Relaxed structures: R-3m Bi2Se3(0001) on I4/mcm KN3(100)

6 cells of Bi2Se3(0001) on 2 of KN3(100), with [10-10] along [001]; the film is strained by −2.6% and −3.9% in the plane and +3.2% along its normal. The learned potential PET-MAD placed the film on the substrate, for up to three pairs of terminations. DFT then relaxed up to 6 Å on each side of the interface, with the rest of the substrate held and the rest of the film rigid, and the same atoms of each slab alone.

The interface (36 Bi, 24 K, 72 N and 54 Se atoms), relaxed in r2SCAN+rVV10:
186
Lattice="0 6.9073 0 -12.1168 0 0 0 0 60.48" pbc="T T F"
N -7.049 3.446 7.012
N -0.991 3.446 7.012
N -11.129 6.896 7.01
N -5.071 6.896 7.01
N -6.123 3.447 7.721
N -0.065 3.447 7.721
N -12.051 6.902 7.723
N -5.993 6.902 7.723
K -9.091 1.721 7.803
K -3.033 1.721 7.803
K -9.083 5.177 7.805
K -3.025 5.177 7.805
N -11.245 3.45 8.445
N -5.187 3.45 8.445
N -6.926 0.001 8.452
N -0.868 0.001 8.452
N -8.258 3.45 9.957
N -2.199 3.45 9.957
N -9.918 6.902 9.957
N -3.859 6.902 9.957
K -6.058 1.726 10.713
K 0 1.726 10.713
K -6.06 5.18 10.712
K -0.002 5.18 10.712
N -9.098 3.453 10.778
N -3.04 3.453 10.778
N -9.076 6.906 10.777
N -3.017 6.906 10.777
N -8.233 0.002 11.593
N -2.174 0.002 11.593
N -9.94 3.456 11.596
N -3.882 3.456 11.596
N -11.281 0 12.955
N -5.223 0 12.955
N -6.894 3.454 12.955
N -0.836 3.454 12.955
N -6.058 0 13.791
N 0 0 13.791
K -9.088 1.727 13.791
K -3.029 1.727 13.791
N -6.058 3.454 13.791
N 0 3.454 13.791
K -9.088 5.18 13.791
K -3.029 5.18 13.791
N -6.894 0 14.626
N -0.836 0 14.626
N -11.281 3.454 14.626
N -5.223 3.454 14.626
N -9.923 0 15.984
N -3.865 0 15.984
N -8.252 3.454 15.984
N -2.193 3.454 15.984
N -9.088 0 16.82
N -3.029 0 16.82
K -6.058 1.727 16.82
K 0 1.727 16.82
N -9.088 3.454 16.82
N -3.029 3.454 16.82
K -6.058 5.18 16.82
K 0 5.18 16.82
N -8.252 0 17.655
N -2.193 0 17.655
N -9.923 3.454 17.655
N -3.865 3.454 17.655
N -11.259 0.005 19.001
N -0.862 3.449 19.001
N -6.918 3.458 19.002
N -5.198 6.902 19.001
N -12.107 0.027 19.816
N -0.014 3.431 19.816
N -6.071 3.476 19.817
N -6.047 6.88 19.815
K -9.083 1.722 19.889
K -3.037 1.732 19.891
K -9.095 5.175 19.89
K -3.024 5.185 19.89
N -0.837 0.049 20.632
N -11.284 3.413 20.632
N -5.225 3.494 20.634
N -6.893 6.858 20.631
N -9.98 0.029 22.146
N -2.148 3.435 22.155
N -8.203 3.472 22.152
N -3.917 6.877 22.153
K -6.064 1.716 22.721
K -0.004 5.188 22.719
N -9.035 0.052 22.861
K -0.002 1.737 22.886
N -3.092 3.389 22.87
N -9.148 3.515 22.866
K -6.058 5.172 22.892
N -2.972 6.851 22.869
N -8.1 0.078 23.559
N -4.027 3.34 23.568
N -10.083 3.56 23.563
N -2.036 6.823 23.566
Se -10.341 1.652 26.18
Se -6.278 1.702 26.199
Se -2.234 1.727 26.188
Se -8.291 5.113 26.182
Se -0.223 5.136 26.195
Se -4.277 5.19 26.192
Bi -8.307 0.527 27.781
Bi -4.254 0.563 27.811
Bi -0.233 0.558 27.819
Bi -10.315 3.983 27.784
Bi -6.282 4.02 27.828
Bi -2.254 4.005 27.803
Se -8.304 2.864 29.785
Se -4.258 2.889 29.81
Se -0.23 2.878 29.776
Se -10.317 6.316 29.778
Se -6.283 6.339 29.779
Se -2.252 6.338 29.813
Bi -10.322 1.746 31.78
Bi -6.283 1.746 31.78
Bi -2.244 1.746 31.78
Bi -8.303 5.2 31.78
Bi -4.264 5.2 31.78
Bi -0.225 5.2 31.78
Se -8.303 0.604 33.405
Se -4.264 0.604 33.405
Se -0.225 0.604 33.405
Se -10.323 4.057 33.405
Se -6.284 4.057 33.405
Se -2.245 4.057 33.405
Se -8.303 2.877 36.217
Se -4.264 2.877 36.217
Se -0.226 2.877 36.217
Se -10.323 6.331 36.217
Se -6.284 6.331 36.217
Se -2.245 6.331 36.217
Bi -10.322 1.735 37.842
Bi -6.284 1.735 37.842
Bi -2.245 1.735 37.842
Bi -8.303 5.189 37.842
Bi -4.264 5.189 37.842
Bi -0.225 5.189 37.842
Se -8.304 0.589 39.835
Se -4.265 0.589 39.835
Se -0.226 0.589 39.835
Se -10.323 4.043 39.835
Se -6.284 4.043 39.835
Se -2.245 4.043 39.835
Bi -8.303 2.897 41.826
Bi -4.264 2.897 41.826
Bi -0.225 2.897 41.826
Bi -10.322 6.351 41.826
Bi -6.283 6.351 41.826
Bi -2.244 6.351 41.826
Se -10.323 1.755 43.451
Se -6.284 1.755 43.451
Se -2.245 1.755 43.451
Se -8.303 5.208 43.451
Se -4.264 5.208 43.451
Se -0.225 5.208 43.451
Se -8.303 0.575 46.264
Se -4.264 0.575 46.264
Se -0.226 0.575 46.264
Se -10.323 4.028 46.264
Se -6.284 4.028 46.264
Se -2.245 4.028 46.264
Bi -8.303 2.887 47.888
Bi -4.264 2.887 47.888
Bi -0.225 2.887 47.888
Bi -10.322 6.34 47.888
Bi -6.284 6.34 47.888
Bi -2.245 6.34 47.888
Se -10.318 1.751 49.865
Se -6.279 1.751 49.865
Se -2.24 1.751 49.865
Se -8.299 5.205 49.865
Se -4.26 5.205 49.865
Se -0.221 5.205 49.865
Bi -8.297 0.618 51.852
Bi -4.258 0.618 51.852
Bi -0.219 0.618 51.852
Bi -10.316 4.072 51.852
Bi -6.277 4.072 51.852
Bi -2.238 4.072 51.852
Se -8.296 2.929 53.462
Se -4.257 2.929 53.462
Se -0.218 2.929 53.462
Se -10.315 6.383 53.462
Se -6.276 6.383 53.462
Se -2.237 6.383 53.462

The strained slab of R-3m Bi2Se3(0001) alone (36 Bi and 54 Se atoms), relaxed in r2SCAN+rVV10:
90
Lattice="0 6.9073 0 -12.1168 0 0 0 0 40.32" pbc="T T F"
Se -10.328 1.7 6.53
Se -6.289 1.699 6.532
Se -2.249 1.698 6.53
Se -8.308 5.153 6.531
Se -4.27 5.152 6.531
Se -0.231 5.152 6.531
Bi -8.31 0.556 8.14
Bi -4.269 0.556 8.141
Bi -0.23 0.555 8.14
Bi -10.328 4.01 8.139
Bi -6.291 4.01 8.141
Bi -2.25 4.01 8.14
Se -8.305 2.871 10.132
Se -4.267 2.871 10.133
Se -0.228 2.872 10.132
Se -10.325 6.326 10.132
Se -6.286 6.325 10.132
Se -2.247 6.323 10.132
Bi -10.326 1.735 12.108
Bi -6.287 1.735 12.108
Bi -2.248 1.735 12.108
Bi -8.306 5.188 12.108
Bi -4.267 5.188 12.108
Bi -0.228 5.188 12.108
Se -8.307 0.592 13.733
Se -4.268 0.592 13.733
Se -0.229 0.592 13.733
Se -10.326 4.046 13.733
Se -6.287 4.046 13.733
Se -2.248 4.046 13.733
Se -8.307 2.866 16.546
Se -4.268 2.866 16.546
Se -0.229 2.866 16.546
Se -10.327 6.319 16.546
Se -6.288 6.319 16.546
Se -2.249 6.319 16.546
Bi -10.326 1.724 18.17
Bi -6.287 1.724 18.17
Bi -2.248 1.724 18.17
Bi -8.307 5.178 18.17
Bi -4.268 5.178 18.17
Bi -0.229 5.178 18.17
Se -8.307 0.578 20.163
Se -4.268 0.578 20.163
Se -0.229 0.578 20.163
Se -10.327 4.031 20.163
Se -6.288 4.031 20.163
Se -2.249 4.031 20.163
Bi -8.306 2.886 22.154
Bi -4.267 2.886 22.154
Bi -0.228 2.886 22.154
Bi -10.326 6.34 22.154
Bi -6.287 6.34 22.154
Bi -2.248 6.34 22.154
Se -10.326 1.743 23.779
Se -6.287 1.743 23.779
Se -2.248 1.743 23.779
Se -8.307 5.197 23.779
Se -4.268 5.197 23.779
Se -0.229 5.197 23.779
Se -8.307 0.563 26.592
Se -4.268 0.563 26.592
Se -0.229 0.563 26.592
Se -10.327 4.017 26.592
Se -6.288 4.017 26.592
Se -2.249 4.017 26.592
Bi -8.307 2.875 28.216
Bi -4.268 2.875 28.216
Bi -0.229 2.875 28.216
Bi -10.326 6.329 28.216
Bi -6.287 6.329 28.216
Bi -2.248 6.329 28.216
Se -10.322 1.74 30.194
Se -6.283 1.74 30.194
Se -2.244 1.74 30.194
Se -8.302 5.194 30.194
Se -4.263 5.194 30.194
Se -0.224 5.194 30.194
Bi -8.3 0.607 32.181
Bi -4.261 0.607 32.181
Bi -0.222 0.607 32.181
Bi -10.32 4.061 32.181
Bi -6.281 4.061 32.181
Bi -2.242 4.061 32.181
Se -8.299 2.918 33.79
Se -4.261 2.918 33.79
Se -0.222 2.918 33.79
Se -10.319 6.371 33.79
Se -6.28 6.371 33.79
Se -2.241 6.371 33.79
